Relaxed structures: Pnma LaGaO3(110) on R-3c Ga2O3(01-12)

1 cell of LaGaO3(110) on 2 of Ga2O3(01-12), with [001] along [01-1-1]; the film is strained by +4.8% and −3.5% in the plane and +0.2% along its normal. The learned potential PET-MAD placed the film on the substrate, for up to three pairs of terminations. DFT then relaxed up to 6 Å on each side of the interface, with the rest of the substrate held and the rest of the film rigid, and the same atoms of each slab alone.

The interface (58 Ga, 18 La and 114 O atoms), relaxed in r2SCAN+rVV10:
190
Lattice="0 5.3197 0 -9.971 0 0 0 0 51.2" pbc="T T F"
O -8.208 0.865 6.544
O -3.223 0.865 6.544
O -9.237 3.525 6.544
O -4.252 3.525 6.544
Ga -7.651 2.64 6.969
Ga -2.666 2.64 6.969
Ga -9.793 5.299 6.968
Ga -4.808 5.299 6.968
O -5.942 1.434 7.533
O -0.957 1.434 7.533
O -6.517 4.095 7.532
O -1.532 4.095 7.532
Ga -7.432 0.275 8.344
Ga -2.447 0.275 8.344
Ga -5.028 2.933 8.344
Ga -0.043 2.933 8.344
O -8.258 2.186 8.776
O -3.272 2.186 8.776
O -9.186 4.846 8.775
O -4.201 4.846 8.775
O -6.71 0.429 10.129
O -1.725 0.429 10.129
O -5.751 3.087 10.129
O -0.766 3.087 10.129
Ga -7.48 2.326 10.501
Ga -2.495 2.326 10.501
Ga -9.968 4.985 10.499
Ga -4.983 4.985 10.499
O -8.991 1.133 11.258
O -4.005 1.133 11.258
O -8.458 3.793 11.258
O -3.473 3.793 11.258
Ga -4.986 2.605 12.022
Ga 0 2.605 12.022
Ga -7.478 5.265 12.022
Ga -2.493 5.265 12.022
O -6.722 1.842 12.359
O -1.736 1.842 12.359
O -5.742 4.502 12.359
O -0.756 4.502 12.359
O -8.235 0.101 13.787
O -3.249 0.101 13.787
O -9.215 2.76 13.787
O -4.229 2.76 13.787
Ga -7.478 1.997 14.124
Ga -2.493 1.997 14.124
Ga -4.986 4.657 14.124
Ga 0 4.657 14.124
O -5.966 0.809 14.889
O -0.98 0.809 14.889
O -6.498 3.469 14.889
O -1.513 3.469 14.889
Ga -4.986 2.281 15.653
Ga 0 2.281 15.653
Ga -7.478 4.941 15.653
Ga -2.493 4.941 15.653
O -8.235 1.518 15.99
O -3.249 1.518 15.99
O -9.215 4.178 15.99
O -4.229 4.178 15.99
O -5.742 2.437 17.418
O -0.756 2.437 17.418
O -6.722 5.097 17.418
O -1.736 5.097 17.418
Ga -7.478 1.674 17.755
Ga -2.493 1.674 17.755
Ga -4.986 4.333 17.755
Ga 0 4.333 17.755
O -8.989 0.473 18.533
O -4.003 0.49 18.496
O -8.458 3.136 18.522
O -3.473 3.145 18.476
Ga -2.508 4.606 19.246
Ga -5.007 1.95 19.258
Ga -9.931 1.954 19.297
Ga -7.466 4.605 19.3
O -1.698 1.216 19.623
O -0.772 3.836 19.605
O -5.745 3.854 19.627
O -6.742 1.184 19.651
O -4.232 2.124 20.954
O -3.202 4.734 20.972
O -9.182 2.143 21.102
O -8.265 4.692 21.05
Ga -2.452 1.49 21.323
Ga -0.054 4.008 21.333
Ga -4.922 3.976 21.411
Ga -7.44 1.321 21.453
O -5.927 0.104 22.149
O -0.875 0.157 22.178
O -6.471 2.802 22.258
O -1.407 2.861 22.304
Ga -2.507 4.499 22.84
Ga -4.986 1.612 22.88
Ga -7.58 4.283 22.88
O -3.207 0.942 22.97
Ga -9.761 1.596 23.009
O -8.099 0.748 23.235
O -4.12 3.461 23.195
O -8.924 3.317 23.767
O -2.229 4.53 24.736
O -5.051 1.261 24.766
O -0.433 1.32 24.776
La -2.613 2.234 24.825
Ga -0.846 5.1 25.822
Ga -5.731 2.4 25.956
La -8.869 2.489 26.192
O -6.708 3.886 26.26
O -9.162 0.034 26.809
O -4.075 2.755 26.831
O -2.078 0.768 26.947
O -1.065 3.406 26.852
La -4.286 5.11 26.959
O -6.548 1.213 27.152
Ga -7.489 4.975 27.835
Ga -2.363 2.336 28.006
O -8.351 3.409 28.631
O -5.71 4.639 28.932
La -0.581 4.896 28.921
O -2.854 3.884 29.029
O -3.678 1.22 29.07
O -0.849 1.955 29.195
La -5.897 2.263 29.269
O -8.135 0.744 29.374
Ga -9.071 2.291 30.12
Ga -4.045 4.981 30.171
O -0.04 3.799 31.001
La -2.277 2.369 31.163
O -5.247 0.796 31.297
O -7.354 2.632 31.263
O -4.523 3.442 31.296
La -7.473 5.024 31.443
O -2.445 5.292 31.36
O -9.746 1.136 31.591
Ga -5.711 2.305 32.424
Ga -0.725 4.965 32.423
O -1.673 3.476 33.257
La -3.949 4.906 33.405
O -6.173 3.817 33.549
O -8.973 4.64 33.485
O -6.895 1.17 33.555
O -4.066 1.982 33.584
La -9.144 2.241 33.686
O -1.407 0.813 33.847
Ga -2.385 2.306 34.67
Ga -7.37 4.965 34.669
O -3.36 3.799 35.493
La -5.597 2.369 35.655
O -8.567 0.796 35.789
O -0.703 2.632 35.755
O -7.843 3.442 35.788
La -0.823 5.024 35.935
O -5.765 5.292 35.852
O -3.095 1.136 36.082
Ga -9.031 2.305 36.916
Ga -4.045 4.965 36.915
O -4.994 3.476 37.749
La -7.269 4.906 37.897
O -0.244 1.17 38.047
O -9.494 3.817 38.041
O -2.322 4.64 37.977
O -7.387 1.982 38.075
La -2.493 2.241 38.178
O -4.728 0.813 38.338
Ga -5.705 2.306 39.161
Ga -0.719 4.965 39.161
O -6.632 3.833 39.997
La -8.875 2.37 40.09
O -1.951 0.739 40.226
O -4.007 2.619 40.225
O -1.128 3.388 40.24
La -4.168 5.018 40.404
O -9.051 5.307 40.394
O -6.436 1.173 40.588
Ga -2.353 2.229 41.339
Ga -7.325 5.021 41.502
O -8.241 3.482 42.226
O -2.701 3.78 42.393
O -3.601 1.156 42.504
O -0.725 1.786 42.47
O -5.565 4.702 42.467
La -0.55 4.775 42.469
La -5.745 2.296 42.695
O -7.937 0.895 43.041
Ga -9.067 2.268 43.417
Ga -3.856 4.777 43.571
O -4.436 3.186 44.453
O -0.077 3.3 44.508
La -2.301 2.289 44.57
O -2.455 0.027 44.666

The strained slab of Pnma LaGaO3(110) alone (18 Ga, 18 La and 54 O atoms), relaxed in r2SCAN+rVV10:
90
Lattice="0 5.3197 0 -9.971 0 0 0 0 33.6" pbc="T T F"
O -2.361 4.586 6.835
O -4.684 1.326 6.944
La -2.476 2.317 6.877
O -0.353 1.399 7.005
Ga -0.921 5.143 7.903
Ga -5.672 2.335 8.046
O -6.802 3.706 8.42
La -8.985 2.318 8.749
O -4.049 2.812 9
O -1.155 3.454 8.952
La -4.201 5.138 8.989
O -9.172 5.233 8.996
O -2.065 0.833 9.076
O -6.488 1.114 9.231
Ga -7.417 4.908 9.962
Ga -2.409 2.377 10.126
O -8.303 3.428 10.864
O -5.683 4.616 11.068
La -0.589 4.913 11.073
O -3.638 1.223 11.222
O -0.762 1.984 11.24
O -2.807 3.876 11.223
La -5.856 2.248 11.372
O -8.101 0.77 11.466
Ga -9.036 2.288 12.294
Ga -4.044 4.97 12.287
O -0.025 3.792 13.132
La -2.263 2.362 13.293
O -5.232 0.789 13.428
O -7.339 2.624 13.393
O -4.508 3.435 13.426
O -2.43 5.285 13.491
La -7.459 5.017 13.573
O -9.731 1.129 13.721
Ga -5.696 2.298 14.555
Ga -0.71 4.958 14.553
O -1.659 3.469 15.388
La -3.934 4.899 15.536
O -8.958 4.633 15.616
O -6.88 1.163 15.686
O -4.052 1.975 15.714
O -6.159 3.81 15.68
La -9.129 2.234 15.817
O -1.393 0.806 15.977
Ga -2.37 2.299 16.8
Ga -7.355 4.958 16.8
O -3.345 3.792 17.623
La -5.583 2.362 17.785
O -8.553 0.789 17.919
O -0.689 2.624 17.885
O -7.828 3.435 17.918
O -5.75 5.285 17.983
La -0.808 5.017 18.065
O -3.08 1.129 18.213
Ga -9.017 2.298 19.047
Ga -4.03 4.958 19.045
O -4.979 3.469 19.88
La -7.255 4.899 20.027
O -2.307 4.633 20.108
O -0.23 1.163 20.177
O -7.372 1.975 20.206
O -9.479 3.81 20.171
La -2.478 2.234 20.309
O -4.713 0.806 20.469
Ga -5.69 2.299 21.292
Ga -0.704 4.958 21.292
O -6.617 3.825 22.128
La -8.86 2.363 22.221
O -1.936 0.732 22.356
O -3.992 2.612 22.355
O -1.113 3.38 22.371
La -4.154 5.011 22.534
O -9.037 5.3 22.525
O -6.421 1.166 22.719
Ga -2.339 2.221 23.47
Ga -7.311 5.014 23.633
O -8.226 3.475 24.357
O -2.686 3.773 24.523
O -3.586 1.149 24.634
O -0.711 1.779 24.6
O -5.551 4.695 24.598
La -0.535 4.768 24.599
La -5.73 2.289 24.825
O -7.922 0.888 25.172
Ga -9.053 2.26 25.548
Ga -3.841 4.769 25.701
O -4.421 3.179 26.583
O -0.062 3.292 26.639
La -2.286 2.281 26.7
O -2.44 0.02 26.796

The interface (58 Ga, 18 La and 114 O atoms), relaxed in r2SCAN+rVV10:
190
Lattice="0 5.3197 0 -9.971 0 0 0 0 51.2" pbc="T T F"
O -8.208 0.865 6.544
O -3.223 0.865 6.544
O -9.237 3.525 6.544
O -4.252 3.525 6.544
Ga -7.651 2.64 6.969
Ga -2.666 2.64 6.969
Ga -9.793 5.299 6.968
Ga -4.808 5.299 6.968
O -5.942 1.434 7.533
O -0.957 1.434 7.533
O -6.517 4.095 7.532
O -1.532 4.095 7.532
Ga -7.432 0.275 8.344
Ga -2.447 0.275 8.344
Ga -5.028 2.933 8.344
Ga -0.043 2.933 8.344
O -8.258 2.186 8.776
O -3.272 2.186 8.776
O -9.186 4.846 8.775
O -4.201 4.846 8.775
O -6.71 0.429 10.129
O -1.725 0.429 10.129
O -5.751 3.087 10.129
O -0.766 3.087 10.129
Ga -7.48 2.326 10.501
Ga -2.495 2.326 10.501
Ga -9.968 4.985 10.499
Ga -4.983 4.985 10.499
O -8.991 1.133 11.258
O -4.005 1.133 11.258
O -8.458 3.793 11.258
O -3.473 3.793 11.258
Ga -4.986 2.605 12.022
Ga 0 2.605 12.022
Ga -7.478 5.265 12.022
Ga -2.493 5.265 12.022
O -6.722 1.842 12.359
O -1.736 1.842 12.359
O -5.742 4.502 12.359
O -0.756 4.502 12.359
O -8.235 0.101 13.787
O -3.249 0.101 13.787
O -9.215 2.76 13.787
O -4.229 2.76 13.787
Ga -7.478 1.997 14.124
Ga -2.493 1.997 14.124
Ga -4.986 4.657 14.124
Ga 0 4.657 14.124
O -5.966 0.809 14.889
O -0.98 0.809 14.889
O -6.498 3.469 14.889
O -1.513 3.469 14.889
Ga -4.986 2.281 15.653
Ga 0 2.281 15.653
Ga -7.478 4.941 15.653
Ga -2.493 4.941 15.653
O -8.235 1.518 15.99
O -3.249 1.518 15.99
O -9.215 4.178 15.99
O -4.229 4.178 15.99
O -5.742 2.437 17.418
O -0.756 2.437 17.418
O -6.722 5.097 17.418
O -1.736 5.097 17.418
Ga -7.478 1.674 17.755
Ga -2.493 1.674 17.755
Ga -4.986 4.333 17.755
Ga 0 4.333 17.755
O -8.991 0.471 18.524
O -4.007 0.491 18.472
O -8.465 3.125 18.539
O -3.476 3.155 18.497
Ga -0.014 1.94 19.306
Ga -4.967 1.951 19.251
Ga -7.524 4.607 19.293
Ga -2.471 4.616 19.26
O -6.706 1.171 19.593
O -1.734 1.201 19.628
O -5.784 3.881 19.626
O -0.738 3.842 19.659
O -3.243 4.818 20.945
O -4.282 2.088 20.976
O -9.194 1.982 21.06
O -8.279 4.778 21.109
Ga -7.423 1.322 21.313
Ga -5.004 4.203 21.301
Ga -2.573 1.329 21.417
Ga -0.086 3.98 21.469
O -6.608 2.781 22.165
O -1.591 2.785 22.175
O -1.033 0.143 22.288
O -6.091 0.218 22.305
Ga -9.898 1.609 22.888
Ga -4.977 1.898 22.865
O -4.306 3.664 22.947
Ga -7.68 4.16 22.956
Ga -2.515 4.299 22.982
O -3.357 0.853 23.219
O -9.368 3.379 23.2
O -8.607 0.603 23.84
O -7.129 3.965 24.726
O -5.123 2.028 24.805
La -4.968 4.971 24.84
O -2.595 3.965 24.855
Ga -8.399 5.11 25.583
Ga -3.421 2.456 25.769
O -9.517 0.88 26.685
La -6.787 2.519 26.722
O -8.98 3.678 26.749
O -6.777 0.181 26.774
O -3.82 0.853 26.809
O -4.528 3.567 26.846
O -1.851 2.548 26.926
La -1.652 5.005 26.9
Ga -0.065 2.383 27.748
Ga -4.98 5.043 27.995
O -6.156 3.771 28.808
La -8.318 5.039 28.871
O -1.097 1.216 29.049
O -8.333 2.108 28.962
O -0.545 3.88 28.972
O -3.296 4.732 29.005
La -3.322 2.322 29.079
O -5.554 1.089 29.188
Ga -6.635 2.442 30.119
Ga -1.667 5.055 30.133
O -7.612 3.895 30.936
La -9.85 2.465 31.098
O -2.849 0.892 31.232
O -4.955 2.727 31.197
O -2.124 3.538 31.231
O -0.046 0.068 31.295
La -5.075 5.12 31.378
O -7.347 1.232 31.525
Ga -3.312 2.401 32.359
Ga -8.297 5.061 32.358
O -9.246 3.572 33.192
La -1.55 5.002 33.34
O -6.574 4.736 33.42
O -4.497 1.266 33.49
O -1.668 2.078 33.518
O -3.775 3.913 33.484
La -6.745 2.337 33.621
O -8.98 0.909 33.781
Ga -9.957 2.402 34.604
Ga -4.971 5.061 34.604
O -0.962 3.895 35.427
La -3.199 2.465 35.589
O -6.169 0.892 35.723
O -8.276 2.727 35.689
O -5.444 3.538 35.722
O -3.366 0.068 35.787
La -8.395 5.12 35.869
O -0.697 1.232 36.017
Ga -1.647 5.061 36.849
Ga -6.633 2.401 36.851
O -2.595 3.572 37.684
La -4.871 5.002 37.831
O -9.895 4.736 37.912
O -7.817 1.266 37.982
O -4.988 2.078 38.01
O -7.095 3.913 37.975
La -0.095 2.337 38.113
O -2.329 0.909 38.273
Ga -3.306 2.402 39.096
Ga -8.291 5.061 39.096
O -4.353 3.803 39.907
La -6.584 2.466 40.131
O -6.652 0.071 40.232
O -1.564 2.752 40.179
O -8.809 3.555 40.21
O -9.414 0.903 40.255
La -1.653 5.115 40.266
O -3.835 1.129 40.441
Ga -4.935 5.019 41.236
Ga -9.903 2.422 41.459
O -5.97 3.747 42.298
O -3.214 4.556 42.33
O -1.14 1.233 42.352
O -8.137 2.2 42.411
La -8.152 5 42.359
O -5.374 1.046 42.498
La -3.339 2.225 42.581
O -0.404 3.962 42.662
Ga -1.671 5.092 43.392
Ga -6.584 2.11 43.528
O -7.162 0.445 44.348
O -2.772 0.548 44.584
La -5.019 4.962 44.552
O -5.233 2.688 44.667

The strained slab of Pnma LaGaO3(110) alone (18 Ga, 18 La and 54 O atoms), relaxed in r2SCAN+rVV10:
90
Lattice="0 5.3197 0 -9.971 0 0 0 0 33.6" pbc="T T F"
O -4.809 2.099 6.768
O -7.212 4.288 6.789
La -4.984 5.139 6.817
O -2.846 4.306 7.05
Ga -3.426 2.662 7.889
Ga -8.308 5.027 7.998
O -9.564 0.843 8.736
La -6.643 2.554 8.867
O -4.614 3.743 8.917
O -1.844 2.605 8.992
O -8.84 3.573 9.037
La -1.814 5.107 9.014
O -6.766 0.238 9.068
O -3.98 1.048 9.095
Ga -0.08 2.378 9.934
Ga -5.039 5.1 10.161
O -6.146 3.7 10.973
O -0.565 3.888 11.135
La -8.333 5.022 11.133
O -1.152 1.23 11.182
O -8.397 2.055 11.202
O -3.325 4.726 11.167
La -3.377 2.337 11.27
O -5.606 1.031 11.466
Ga -6.661 2.42 12.312
Ga -1.695 5.047 12.291
O -7.63 3.889 13.125
La -9.867 2.459 13.287
O -2.866 0.886 13.421
O -4.973 2.722 13.386
O -2.142 3.533 13.419
O -0.064 0.062 13.484
La -5.092 5.114 13.566
O -7.365 1.226 13.714
Ga -3.33 2.395 14.548
Ga -8.315 5.056 14.546
O -9.263 3.566 15.381
La -1.568 4.996 15.529
O -6.592 4.73 15.609
O -4.514 1.26 15.679
O -1.685 2.072 15.707
O -3.792 3.907 15.672
La -6.763 2.331 15.81
O -8.997 0.903 15.97
Ga -0.004 2.396 16.793
Ga -4.989 5.055 16.793
O -0.979 3.889 17.616
La -3.216 2.459 17.778
O -6.186 0.886 17.912
O -8.293 2.722 17.878
O -5.462 3.533 17.911
O -3.384 0.062 17.976
La -8.413 5.114 18.058
O -0.714 1.226 18.206
Ga -6.65 2.395 19.04
Ga -1.664 5.056 19.038
O -2.612 3.566 19.873
La -4.888 4.996 20.02
O -9.912 4.73 20.101
O -7.834 1.26 20.171
O -5.005 2.072 20.199
O -7.113 3.907 20.164
La -0.112 2.331 20.302
O -2.346 0.903 20.462
Ga -3.324 2.396 21.285
Ga -8.309 5.055 21.285
O -4.37 3.797 22.096
La -6.601 2.46 22.32
O -6.67 0.065 22.421
O -9.431 0.897 22.444
O -1.582 2.746 22.368
O -8.826 3.549 22.399
La -1.671 5.109 22.454
O -3.853 1.123 22.63
Ga -4.952 5.013 23.424
Ga -9.921 2.416 23.648
O -1.158 1.227 24.541
O -5.987 3.741 24.487
O -3.231 4.55 24.519
La -8.169 4.994 24.548
O -8.154 2.194 24.6
O -5.391 1.041 24.686
La -3.356 2.219 24.77
O -0.421 3.956 24.851
Ga -1.689 5.087 25.581
Ga -6.601 2.104 25.717
O -7.179 0.44 26.537
La -5.036 4.956 26.741
O -2.79 0.542 26.773
O -5.251 2.682 26.856

The interface (58 Ga, 18 La and 114 O atoms), relaxed in r2SCAN+rVV10:
190
Lattice="0 5.3197 0 -9.971 0 0 0 0 51.84" pbc="T T F"
O -8.208 0.865 6.665
O -3.223 0.865 6.665
O -9.237 3.525 6.666
O -4.252 3.525 6.666
Ga -7.651 2.64 7.091
Ga -2.666 2.64 7.091
Ga -9.793 5.299 7.09
Ga -4.808 5.299 7.09
O -5.942 1.434 7.655
O -0.957 1.434 7.655
O -6.517 4.095 7.654
O -1.532 4.095 7.654
Ga -7.432 0.275 8.466
Ga -2.447 0.275 8.466
Ga -5.028 2.933 8.466
Ga -0.043 2.933 8.466
O -8.258 2.186 8.898
O -3.272 2.186 8.898
O -9.186 4.846 8.897
O -4.201 4.846 8.897
O -6.71 0.429 10.251
O -1.725 0.429 10.251
O -5.751 3.087 10.251
O -0.766 3.087 10.251
Ga -7.48 2.326 10.623
Ga -2.495 2.326 10.623
Ga -9.968 4.985 10.621
Ga -4.983 4.985 10.621
O -8.991 1.133 11.379
O -4.005 1.133 11.379
O -8.458 3.793 11.379
O -3.473 3.793 11.379
Ga -4.986 2.605 12.144
Ga 0 2.605 12.144
Ga -7.478 5.265 12.144
Ga -2.493 5.265 12.144
O -6.722 1.842 12.481
O -1.736 1.842 12.481
O -5.742 4.502 12.481
O -0.756 4.502 12.481
O -8.235 0.101 13.909
O -3.249 0.101 13.909
O -9.215 2.76 13.909
O -4.229 2.76 13.909
Ga -7.478 1.997 14.246
Ga -2.493 1.997 14.246
Ga -4.986 4.657 14.246
Ga 0 4.657 14.246
O -5.966 0.809 15.01
O -0.98 0.809 15.01
O -6.498 3.469 15.01
O -1.513 3.469 15.01
Ga -4.986 2.281 15.775
Ga 0 2.281 15.775
Ga -7.478 4.941 15.775
Ga -2.493 4.941 15.775
O -8.235 1.518 16.112
O -3.249 1.518 16.112
O -9.215 4.178 16.112
O -4.229 4.178 16.112
O -5.742 2.437 17.54
O -0.756 2.437 17.54
O -6.722 5.097 17.54
O -1.736 5.097 17.54
Ga -7.478 1.674 17.877
Ga -2.493 1.674 17.877
Ga -4.986 4.333 17.877
Ga 0 4.333 17.877
O -8.995 0.488 18.617
O -3.997 0.476 18.614
O -8.465 3.138 18.643
O -3.47 3.144 18.624
Ga -4.971 1.944 19.369
Ga -0.013 1.937 19.418
Ga -7.487 4.609 19.386
Ga -2.5 4.616 19.404
O -6.698 1.191 19.716
O -1.735 1.174 19.788
O -5.753 3.861 19.75
O -0.755 3.859 19.753
O -4.226 2.061 21.091
O -3.27 4.741 21.139
O -8.225 4.83 21.128
O -9.226 2.041 21.158
Ga -7.502 1.311 21.439
Ga -5.037 4.01 21.504
Ga -0.008 4.117 21.479
Ga -2.479 1.32 21.595
O -6.577 2.721 22.283
O -1.546 2.849 22.301
O -6.057 0.133 22.39
O -0.94 0.196 22.466
Ga -4.927 1.663 22.877
Ga -2.744 4.231 23.026
Ga -9.941 1.796 23.055
O -9.165 3.561 23.111
Ga -7.398 4.234 23.188
O -3.36 0.782 23.34
O -4.433 3.452 23.275
O -8.263 0.795 23.831
O -2.246 3.989 24.797
O -0.234 1.964 24.98
O -7.455 3.625 25.02
La -9.948 4.624 25.001
Ga -8.202 1.95 25.642
Ga -3.261 4.71 26.057
O -8.957 0.548 26.806
O -3.621 0.997 26.836
O -6.595 1.675 26.885
La -1.423 2.072 27.033
O -4.402 3.683 27.051
La -6.704 4.579 27.078
O -9.022 3.221 27.205
O -1.579 4.541 27.175
Ga -4.926 2.004 27.876
Ga -9.78 4.722 28.189
O -0.655 0.923 28.987
O -5.272 0.529 29.147
O -3.106 2.338 29.212
O -5.975 3.152 29.189
La -3.112 4.731 29.163
O -8.073 4.964 29.205
La -8.205 2.065 29.279
O -0.518 3.546 29.529
Ga -6.441 4.686 30.313
Ga -1.433 2.043 30.355
O -2.394 0.548 31.148
La -4.631 1.978 31.31
O -6.877 0.905 31.443
O -9.708 1.715 31.41
O -7.601 3.551 31.444
O -4.799 4.375 31.507
La -9.828 4.642 31.59
O -2.129 3.211 31.737
Ga -8.065 2.042 32.571
Ga -3.079 4.701 32.57
O -4.027 0.871 33.404
La -6.303 4.761 33.552
O -1.356 5.027 33.632
O -8.528 0.53 33.696
O -6.421 2.365 33.73
O -9.249 3.177 33.702
La -1.527 2.106 33.833
O -3.761 3.534 33.993
Ga -4.739 2.041 34.816
Ga -9.724 4.702 34.816
O -5.714 0.548 35.64
La -7.952 1.978 35.802
O -0.226 0.905 35.934
O -3.058 1.715 35.901
O -0.951 3.551 35.936
O -8.119 4.375 35.999
La -3.177 4.642 36.081
O -5.449 3.211 36.229
Ga -1.415 2.042 37.063
Ga -6.399 4.701 37.062
O -7.348 0.871 37.896
La -9.623 4.761 38.044
O -4.676 5.027 38.124
O -1.877 0.53 38.188
O -9.741 2.365 38.222
O -2.599 3.177 38.194
La -4.847 2.106 38.325
O -7.082 3.534 38.485
Ga -8.059 2.041 39.308
Ga -3.073 4.702 39.308
O -8.917 0.497 40.073
La -1.358 2.012 40.244
O -3.557 0.898 40.443
O -6.374 1.734 40.434
O -4.236 3.531 40.447
O -1.426 4.41 40.442
La -6.396 4.673 40.508
O -8.79 3.194 40.684
Ga -9.69 4.707 41.45
Ga -4.604 2.079 41.746
O -0.488 0.968 42.183
La -2.786 4.824 42.616
O -7.997 5 42.614
O -5.116 0.448 42.701
La -8.098 2.115 42.66
O -2.863 2.403 42.68
O -5.899 3.167 42.729
O -0.435 3.652 42.969
Ga -1.17 1.94 43.668
Ga -6.299 4.732 43.663
O -1.788 0.383 44.525
O -9.432 1.916 44.638
La -9.46 4.847 44.846
O -7.208 4.768 45.172

The strained slab of Pnma LaGaO3(110) alone (18 Ga, 18 La and 54 O atoms), relaxed in r2SCAN+rVV10:
90
Lattice="0 5.3197 0 -9.971 0 0 0 0 34.56" pbc="T T F"
O -2.253 4.664 6.934
La -0.008 4.567 7.198
O -0.066 2.173 7.466
O -7.704 3.672 7.575
Ga -8.331 2.128 8.436
Ga -3.175 4.667 8.44
O -9.056 0.414 9.11
O -3.593 0.9 9.38
O -6.629 1.666 9.416
La -1.396 1.968 9.449
O -4.363 3.617 9.383
O -1.506 4.384 9.506
La -6.698 4.575 9.466
O -9 3.101 9.922
Ga -4.885 1.998 10.356
Ga -9.775 4.686 10.644
O -0.69 0.886 11.412
O -5.247 0.545 11.647
O -5.924 3.177 11.637
La -3.085 4.715 11.592
O -8.059 4.987 11.65
O -3.113 2.343 11.668
La -8.132 2.054 11.858
O -0.564 3.576 12.031
Ga -1.436 2.039 12.808
Ga -6.407 4.689 12.76
O -2.385 0.539 13.617
La -4.622 1.97 13.779
O -6.868 0.896 13.912
O -9.699 1.707 13.878
O -7.592 3.543 13.913
O -4.79 4.366 13.976
La -9.819 4.634 14.059
O -2.12 3.202 14.206
Ga -8.056 2.033 15.04
Ga -3.07 4.693 15.038
O -4.019 0.862 15.873
La -6.294 4.752 16.021
O -1.347 5.018 16.101
O -8.519 0.521 16.165
O -6.412 2.357 16.199
O -9.24 3.168 16.171
La -1.518 2.098 16.302
O -3.753 3.526 16.462
Ga -4.73 2.032 17.285
Ga -9.715 4.694 17.285
O -5.705 0.539 18.108
La -7.943 1.97 18.27
O -0.217 0.896 18.403
O -3.049 1.707 18.37
O -0.942 3.543 18.404
O -8.11 4.366 18.468
La -3.168 4.634 18.55
O -5.441 3.202 18.698
Ga -1.406 2.033 19.532
Ga -6.391 4.693 19.53
O -7.339 0.862 20.365
La -9.614 4.752 20.512
O -4.667 5.018 20.593
O -1.868 0.521 20.656
O -9.732 2.357 20.691
O -2.59 3.168 20.663
La -4.838 2.098 20.794
O -7.073 3.526 20.954
Ga -8.05 2.032 21.777
Ga -3.064 4.694 21.777
O -8.908 0.488 22.542
La -1.349 2.003 22.713
O -3.548 0.89 22.912
O -6.365 1.725 22.902
O -4.227 3.523 22.916
O -1.417 4.402 22.911
La -6.387 4.665 22.977
O -8.781 3.186 23.153
Ga -9.681 4.698 23.919
Ga -4.595 2.07 24.214
O -0.479 0.96 24.652
La -8.089 2.107 25.128
O -2.854 2.394 25.149
La -2.777 4.816 25.084
O -7.989 4.991 25.083
O -5.107 0.44 25.17
O -5.89 3.159 25.198
O -0.426 3.643 25.438
Ga -1.161 1.931 26.137
Ga -6.29 4.723 26.132
O -1.779 0.375 26.994
O -9.423 1.908 27.107
La -9.451 4.838 27.315
O -7.199 4.759 27.641
